Relaxed structures: Pca21 PtGeSe(010) on F-43m InP(110)

2 cells of PtGeSe(010) on 3 of InP(110), with [001] along [001]; the film is strained by +3.4% and −2.1% in the plane and −0.2% along its normal. The learned potential PET-MAD placed the film on the substrate, for up to three pairs of terminations. DFT then relaxed up to 6 Å on each side of the interface, with the rest of the substrate held and the rest of the film rigid, and the same atoms of each slab alone.

The interface (32 Ge, 33 In, 33 P, 32 Pt and 32 Se atoms), relaxed in r2SCAN+rVV10:
162
Lattice="0 5.886 0 -12.4861 0 0 0 0 60.48" pbc="T T F"
P -10.407 4.235 7.416
P -6.245 4.235 7.416
P -2.083 4.235 7.416
In -8.327 5.468 8.077
In -4.165 5.468 8.077
In -0.003 5.468 8.077
In -10.403 2.93 9.637
In -6.24 2.93 9.637
In -2.079 2.93 9.637
P -12.484 1.466 9.736
P -8.322 1.466 9.736
P -4.16 1.466 9.736
P -10.404 4.383 11.77
P -6.242 4.383 11.77
P -2.08 4.383 11.77
In -12.484 5.865 11.83
In -8.322 5.865 11.83
In -4.16 5.865 11.83
P -8.324 1.472 13.877
P -4.162 1.472 13.877
P 0 1.472 13.877
In -10.405 2.943 13.877
In -6.243 2.943 13.877
In -2.081 2.943 13.877
In -8.324 0 15.958
In -4.162 0 15.958
In 0 0 15.958
P -10.405 4.415 15.958
P -6.243 4.415 15.958
P -2.081 4.415 15.958
P -8.324 1.472 18.038
P -4.162 1.472 18.038
P 0 1.472 18.038
In -10.405 2.943 18.038
In -6.243 2.943 18.038
In -2.081 2.943 18.038
In -8.324 0 20.119
In -4.162 0 20.119
In 0 0 20.119
P -10.405 4.415 20.119
P -6.243 4.415 20.119
P -2.081 4.415 20.119
P -8.324 1.472 22.201
P -4.162 1.472 22.201
P 0 1.472 22.201
In -10.405 2.943 22.201
In -6.243 2.943 22.201
In -2.081 2.943 22.201
In -4.169 5.866 24.236
In -0.006 0.006 24.295
P -10.43 4.388 24.307
P -6.249 4.419 24.279
P -2.073 4.403 24.313
In -8.333 5.848 24.252
P -4.245 1.625 26.174
P -8.274 1.421 26.31
In -10.353 2.81 26.337
In -2.075 2.889 26.391
In -6.36 3.056 26.438
P -0.005 1.405 26.453
In -4.469 5.872 27.996
P -10.112 4.501 28.219
P -2.273 4.551 28.349
In -12.418 5.649 28.454
In -8.14 0.386 28.646
P -6.37 4.367 28.633
Se -9.681 3.692 30.367
Se -3.103 3.704 30.364
Se -4.745 0.848 30.491
Se -11.203 0.884 30.525
Pt -8.707 1.444 31.067
Pt -5.714 4.434 31.08
Pt -2.413 1.487 31.27
Pt -11.961 4.466 31.315
Ge -6.449 2.204 31.766
Ge -8.009 5.129 31.801
Ge -0.194 2.236 31.928
Ge -1.738 5.158 31.923
Ge -9.546 2.19 33.349
Ge -3.352 2.224 33.444
Ge -4.94 5.136 33.352
Ge -11.134 5.189 33.51
Pt -5.637 1.507 34.042
Pt -11.845 1.545 34.121
Pt -8.851 4.446 34.053
Pt -2.647 4.463 34.09
Se -8.061 0.874 34.821
Se -6.425 3.804 34.807
Se -1.827 0.896 34.851
Se -0.193 3.832 34.861
Se -11.19 0.887 36.488
Se -4.947 0.887 36.488
Se -9.548 3.83 36.486
Se -3.305 3.83 36.486
Pt -8.754 1.516 37.239
Pt -2.511 1.516 37.239
Pt -11.995 4.465 37.235
Pt -5.752 4.465 37.235
Ge -6.45 2.215 37.94
Ge -0.207 2.215 37.94
Ge -8.058 5.148 37.941
Ge -1.815 5.148 37.941
Ge -9.572 2.214 39.459
Ge -3.329 2.214 39.459
Ge -11.178 5.152 39.456
Ge -4.934 5.152 39.456
Pt -11.876 1.514 40.16
Pt -5.633 1.514 40.16
Pt -8.872 4.465 40.162
Pt -2.629 4.465 40.162
Se -8.069 0.885 40.91
Se -1.826 0.885 40.91
Se -6.426 3.829 40.91
Se -0.183 3.829 40.91
Se -11.19 0.887 42.567
Se -4.947 0.887 42.567
Se -9.548 3.83 42.566
Se -3.305 3.83 42.566
Pt -8.754 1.516 43.318
Pt -2.511 1.516 43.318
Pt -11.995 4.465 43.314
Pt -5.752 4.465 43.314
Ge -6.45 2.215 44.019
Ge -0.207 2.215 44.019
Ge -8.058 5.148 44.02
Ge -1.815 5.148 44.02
Ge -9.572 2.214 45.539
Ge -3.329 2.214 45.539
Ge -11.178 5.152 45.536
Ge -4.934 5.152 45.536
Pt -11.876 1.514 46.24
Pt -5.633 1.514 46.24
Pt -8.872 4.465 46.241
Pt -2.629 4.465 46.241
Se -8.069 0.885 46.989
Se -1.826 0.885 46.989
Se -6.426 3.829 46.99
Se -0.183 3.829 46.99
Se -11.176 0.9 48.66
Se -4.933 0.9 48.66
Se -9.567 3.843 48.66
Se -3.324 3.843 48.66
Pt -8.766 1.553 49.4
Pt -2.523 1.553 49.4
Pt -11.974 4.496 49.397
Pt -5.731 4.496 49.397
Ge -6.468 2.262 50.048
Ge -0.225 2.262 50.048
Ge -8.03 5.204 50.044
Ge -1.787 5.204 50.044
Ge -9.558 2.238 51.689
Ge -3.315 2.238 51.689
Ge -11.18 5.182 51.686
Ge -4.937 5.182 51.686
Pt -11.932 1.576 52.223
Pt -5.689 1.576 52.223
Pt -8.807 4.52 52.221
Pt -2.563 4.52 52.221
Se -8.059 0.892 53.085
Se -1.816 0.892 53.085
Se -6.442 3.836 53.082
Se -0.199 3.836 53.082

The strained slab of Pca21 PtGeSe(010) alone (32 Ge, 32 Pt and 32 Se atoms), relaxed in r2SCAN+rVV10:
96
Lattice="0 5.886 0 -12.4861 0 0 0 0 35.84" pbc="T T F"
Se -11.187 0.823 6.552
Se -4.944 0.823 6.552
Se -9.559 3.766 6.553
Se -3.316 3.766 6.553
Pt -8.81 1.532 7.428
Pt -2.567 1.532 7.428
Pt -11.936 4.475 7.428
Pt -5.693 4.475 7.428
Ge -6.435 2.195 7.961
Ge -0.192 2.194 7.961
Ge -8.069 5.138 7.961
Ge -1.825 5.138 7.961
Ge -9.602 2.254 9.597
Ge -3.359 2.254 9.597
Ge -11.145 5.197 9.597
Ge -4.902 5.198 9.597
Pt -11.895 1.533 10.238
Pt -5.652 1.533 10.238
Pt -8.852 4.476 10.237
Pt -2.609 4.476 10.237
Se -8.067 0.888 10.989
Se -1.824 0.888 10.989
Se -6.438 3.832 10.987
Se -0.196 3.832 10.987
Se -11.194 0.868 12.668
Se -4.951 0.868 12.668
Se -9.552 3.811 12.667
Se -3.309 3.811 12.667
Pt -8.758 1.496 13.419
Pt -2.515 1.496 13.419
Pt -11.999 4.446 13.415
Pt -5.756 4.446 13.415
Ge -6.455 2.196 14.12
Ge -0.211 2.196 14.12
Ge -8.063 5.129 14.121
Ge -1.82 5.129 14.121
Ge -9.577 2.195 15.639
Ge -3.334 2.195 15.639
Ge -11.182 5.132 15.637
Ge -4.939 5.132 15.637
Pt -11.88 1.495 16.34
Pt -5.637 1.495 16.34
Pt -8.877 4.446 16.342
Pt -2.634 4.446 16.342
Se -8.074 0.866 17.09
Se -1.831 0.866 17.09
Se -6.431 3.81 17.09
Se -0.188 3.81 17.09
Se -11.194 0.868 18.748
Se -4.951 0.868 18.748
Se -9.552 3.811 18.746
Se -3.309 3.811 18.746
Pt -8.758 1.496 19.499
Pt -2.515 1.496 19.499
Pt -11.999 4.446 19.495
Pt -5.756 4.446 19.495
Ge -6.455 2.196 20.2
Ge -0.211 2.196 20.2
Ge -8.063 5.129 20.201
Ge -1.82 5.129 20.201
Ge -9.577 2.195 21.719
Ge -3.334 2.195 21.719
Ge -11.182 5.132 21.716
Ge -4.939 5.132 21.716
Pt -11.88 1.495 22.42
Pt -5.637 1.495 22.42
Pt -8.877 4.446 22.422
Pt -2.634 4.446 22.422
Se -8.074 0.866 23.17
Se -1.831 0.866 23.17
Se -6.431 3.81 23.17
Se -0.188 3.81 23.17
Se -11.181 0.881 24.841
Se -4.938 0.881 24.841
Se -9.572 3.824 24.841
Se -3.329 3.824 24.841
Pt -8.771 1.534 25.58
Pt -2.528 1.534 25.58
Pt -11.979 4.476 25.577
Pt -5.736 4.476 25.577
Ge -6.472 2.243 26.229
Ge -0.229 2.243 26.229
Ge -8.035 5.185 26.225
Ge -1.792 5.185 26.225
Ge -9.563 2.219 27.869
Ge -3.32 2.219 27.869
Ge -11.184 5.163 27.867
Ge -4.941 5.163 27.867
Pt -11.937 1.557 28.403
Pt -5.694 1.557 28.403
Pt -8.811 4.501 28.402
Pt -2.568 4.501 28.402
Se -8.064 0.872 29.265
Se -1.821 0.872 29.265
Se -6.447 3.817 29.262
Se -0.204 3.817 29.262
